Relaxed structures: AgGaSe2O8

In AgGaSe2O8, every Ag atom was replaced by Na or Au. Each began in the structure of AgGaSe2O8, and the atoms and the lattice relaxed within its symmetry.

AgGaSe2O8 (C2/m), relaxed in LDA (VASP):
{"group": "C2/m", "cell": {"a": 8.036, "b": 5.397, "c": 6.998, "beta": 91.48}, "sites": [["Ag", "2a", 0, 0, 0], ["Ga", "2c", 0, 0, 0.5], ["O", "4i", 0.2243, 0.5, 0.0712], ["O", "4i", 0.2379, 0, 0.5284], ["O", "8j", 0.0134, 0.249, 0.2938], ["Se", "4i", 0.1373, 0.5, 0.278]]}

AgGaSe2O8 (C2/m), relaxed in r2SCAN+D4 (our DFT code):
{"group": "C2/m", "cell": {"a": 8.061, "b": 5.396, "c": 7.174, "beta": 93.72}, "sites": [["Ag", "2a", 0, 0, 0], ["Ga", "2c", 0, 0, 0.5], ["O", "4i", 0.2061, 0.5, 0.0787], ["O", "4i", 0.2384, 0, 0.5335], ["O", "8j", 0.0088, 0.2516, 0.2985], ["Se", "4i", 0.13, 0.5, 0.2804]]}

AgGaSe2O8 (C2/m), relaxed in HSE12s (our DFT code):
{"group": "C2/m", "cell": {"a": 8.263, "b": 5.354, "c": 7.59, "beta": 91.09}, "sites": [["Ag", "2a", 0, 0, 0], ["Ga", "2c", 0, 0, 0.5], ["O", "4i", 0.2286, 0, 0.4582], ["O", "4i", 0.2314, 0.5, 0.8975], ["O", "8j", 0.0317, 0.254, 0.6868], ["Se", "4i", 0.1487, 0.5, 0.7063]]}

AgGaSe2O8 (C2/m), relaxed in HSE06 (our DFT code):
{"group": "C2/m", "cell": {"a": 8.301, "b": 5.385, "c": 7.631, "beta": 91.37}, "sites": [["Ag", "2a", 0, 0, 0], ["Ga", "2c", 0, 0, 0.5], ["O", "4i", 0.2293, 0, 0.46], ["O", "4i", 0.2332, 0.5, 0.8979], ["O", "8j", 0.0315, 0.2535, 0.6877], ["Se", "4i", 0.1496, 0.5, 0.7062]]}

NaGaSe2O8 (C2/m), relaxed in PBEsol (our DFT code) (doubtful: two programs disagree under PBEsol):
{"group": "C2/m", "cell": {"a": 8.166, "b": 5.393, "c": 7.23, "beta": 91.91}, "sites": [["Ga", "2c", 0, 0, 0.5], ["Na", "2a", 0, 0, 0], ["O", "4i", 0.2184, 0.5, 0.0824], ["O", "4i", 0.237, 0, 0.5308], ["O", "8j", 0.0161, 0.2497, 0.2976], ["Se", "4i", 0.1377, 0.5, 0.2832]]}

NaGaSe2O8 (C2/m), relaxed in LDA (VASP):
{"group": "C2/m", "cell": {"a": 7.976, "b": 5.369, "c": 6.916, "beta": 92.7}, "sites": [["Ga", "2c", 0, 0, 0.5], ["Na", "2a", 0, 0, 0], ["O", "4i", 0.2135, 0.5, 0.0645], ["O", "4i", 0.24, 0, 0.5287], ["O", "8j", 0.0093, 0.2479, 0.2901], ["Se", "4i", 0.1324, 0.5, 0.2741]]}

NaGaSe2O8 (C2/m), relaxed in HSE12s (our DFT code):
{"group": "C2/m", "cell": {"a": 8.192, "b": 5.351, "c": 7.268, "beta": 90.75}, "sites": [["Ga", "2c", 0, 0, 0.5], ["Na", "2a", 0, 0, 0], ["O", "4i", 0.2242, 0.5, 0.0879], ["O", "4i", 0.2319, 0, 0.5401], ["O", "8j", 0.0255, 0.2529, 0.303], ["Se", "4i", 0.1428, 0.5, 0.2847]]}

NaGaSe2O8 (C2/m), relaxed in HSE06 (our DFT code):
{"group": "C2/m", "cell": {"a": 8.231, "b": 5.381, "c": 7.315, "beta": 90.92}, "sites": [["Ga", "2c", 0, 0, 0.5], ["Na", "2a", 0, 0, 0], ["O", "4i", 0.2233, 0.5, 0.088], ["O", "4i", 0.2328, 0, 0.5384], ["O", "8j", 0.0242, 0.2522, 0.3022], ["Se", "4i", 0.1423, 0.5, 0.2849]]}

AuGaSe2O8 (C2/m), unstable to distortion according to a learned potential, relaxed in PBEsol (our DFT code) (doubtful: two programs disagree under PBEsol):
{"group": "C2/m", "cell": {"a": 8.571, "b": 5.388, "c": 8.091, "beta": 101.03}, "sites": [["Au", "2a", 0, 0, 0], ["Ga", "2c", 0, 0, 0.5], ["O", "4i", 0.2168, 0, 0.4544], ["O", "4i", 0.2318, 0, 0.1024], ["O", "8j", 0.0589, 0.2523, 0.6774], ["Se", "4i", 0.1773, 0.5, 0.6966]]}

AuGaSe2O8 (C2/m), unstable to distortion according to a learned potential, relaxed in LDA (VASP):
{"group": "C2/m", "cell": {"a": 8.367, "b": 5.369, "c": 7.721, "beta": 99.14}, "sites": [["Au", "2a", 0, 0, 0], ["Ga", "2c", 0, 0, 0.5], ["O", "4i", 0.2225, 0, 0.4613], ["O", "4i", 0.2366, 0, 0.0923], ["O", "8j", 0.0487, 0.2516, 0.6838], ["Se", "4i", 0.1696, 0.5, 0.7013]]}

AuGaSe2O8 (C2/m), unstable to distortion according to a learned potential, relaxed in r2SCAN+D4 (our DFT code):
{"group": "C2/m", "cell": {"a": 8.396, "b": 5.372, "c": 7.967, "beta": 99.15}, "sites": [["Au", "2a", 0, 0, 0], ["Ga", "2c", 0, 0, 0.5], ["O", "4i", 0.221, 0, 0.4563], ["O", "4i", 0.2382, 0, 0.1039], ["O", "8j", 0.0515, 0.2536, 0.6781], ["Se", "4i", 0.1704, 0.5, 0.698]]}

AuGaSe2O8 (C2/m), unstable to distortion according to a learned potential, relaxed in HSE12s (our DFT code):
{"group": "C2/m", "cell": {"a": 8.607, "b": 5.33, "c": 8.395, "beta": 101.26}, "sites": [["Au", "2a", 0, 0, 0], ["Ga", "2c", 0, 0, 0.5], ["O", "4i", 0.2089, 0, 0.4442], ["O", "4i", 0.2293, 0, 0.1213], ["O", "8j", 0.067, 0.2544, 0.6668], ["Se", "4i", 0.181, 0.5, 0.691]]}

AuGaSe2O8 (C2/m), unstable to distortion according to a learned potential, relaxed in HSE06 (our DFT code):
{"group": "C2/m", "cell": {"a": 8.66, "b": 5.358, "c": 8.427, "beta": 101.65}, "sites": [["Au", "2a", 0, 0, 0], ["Ga", "2c", 0, 0, 0.5], ["O", "4i", 0.2094, 0, 0.4451], ["O", "4i", 0.2291, 0, 0.1187], ["O", "8j", 0.0671, 0.2539, 0.668], ["Se", "4i", 0.1818, 0.5, 0.6915]]}

NaGaSe2O8 (C2/m), held on the lattice of AgGaSe2O8, relaxed in r2SCAN (our DFT code):
{"group": "C2/m", "cell": {"a": 8.141, "b": 5.402, "c": 7.267, "beta": 92.49}, "sites": [["Ga", "2c", 0, 0, 0.5], ["Na", "2a", 0, 0, 0], ["O", "4i", 0.2149, 0.5, 0.0843], ["O", "4i", 0.236, 0, 0.5344], ["O", "8j", 0.0163, 0.2509, 0.2993], ["Se", "4i", 0.136, 0.5, 0.283]]}

NaGaSe2O8 (C2/m), held on the lattice of AgGaSe2O8, relaxed in PBEsol (our DFT code):
{"group": "C2/m", "cell": {"a": 8.212, "b": 5.416, "c": 7.277, "beta": 90.08}, "sites": [["Ga", "2c", 0, 0, 0.5], ["Na", "2a", 0, 0, 0], ["O", "4i", 0.2272, 0.5, 0.9144], ["O", "4i", 0.2357, 0, 0.4688], ["O", "8j", 0.0217, 0.2505, 0.6995], ["Se", "4i", 0.1431, 0.5, 0.714]]}

NaGaSe2O8 (C2/m), held on the lattice of AgGaSe2O8, relaxed in LDA (VASP):
{"group": "C2/m", "cell": {"a": 8.035, "b": 5.397, "c": 6.999, "beta": 91.48}, "sites": [["Ga", "2c", 0, 0, 0.5], ["Na", "2a", 0, 0, 0], ["O", "4i", 0.2197, 0.5, 0.0698], ["O", "4i", 0.2382, 0, 0.5295], ["O", "8j", 0.0141, 0.2487, 0.2933], ["Se", "4i", 0.1366, 0.5, 0.2774]]}

NaGaSe2O8 (C2/m), held on the lattice of AgGaSe2O8, relaxed in HSE12s (our DFT code):
{"group": "C2/m", "cell": {"a": 8.263, "b": 5.354, "c": 7.591, "beta": 91.11}, "sites": [["Ga", "2c", 0, 0, 0.5], ["Na", "2a", 0, 0, 0], ["O", "4i", 0.229, 0, 0.4591], ["O", "4i", 0.2342, 0.5, 0.8962], ["O", "8j", 0.0325, 0.2532, 0.6885], ["Se", "4i", 0.1495, 0.5, 0.7066]]}

NaGaSe2O8 (C2/m), held on the lattice of AgGaSe2O8, relaxed in HSE06 (our DFT code):
{"group": "C2/m", "cell": {"a": 8.301, "b": 5.386, "c": 7.632, "beta": 91.39}, "sites": [["Ga", "2c", 0, 0, 0.5], ["Na", "2a", 0, 0, 0], ["O", "4i", 0.2299, 0, 0.4608], ["O", "4i", 0.235, 0.5, 0.8966], ["O", "8j", 0.032, 0.2526, 0.6892], ["Se", "4i", 0.1499, 0.5, 0.7063]]}
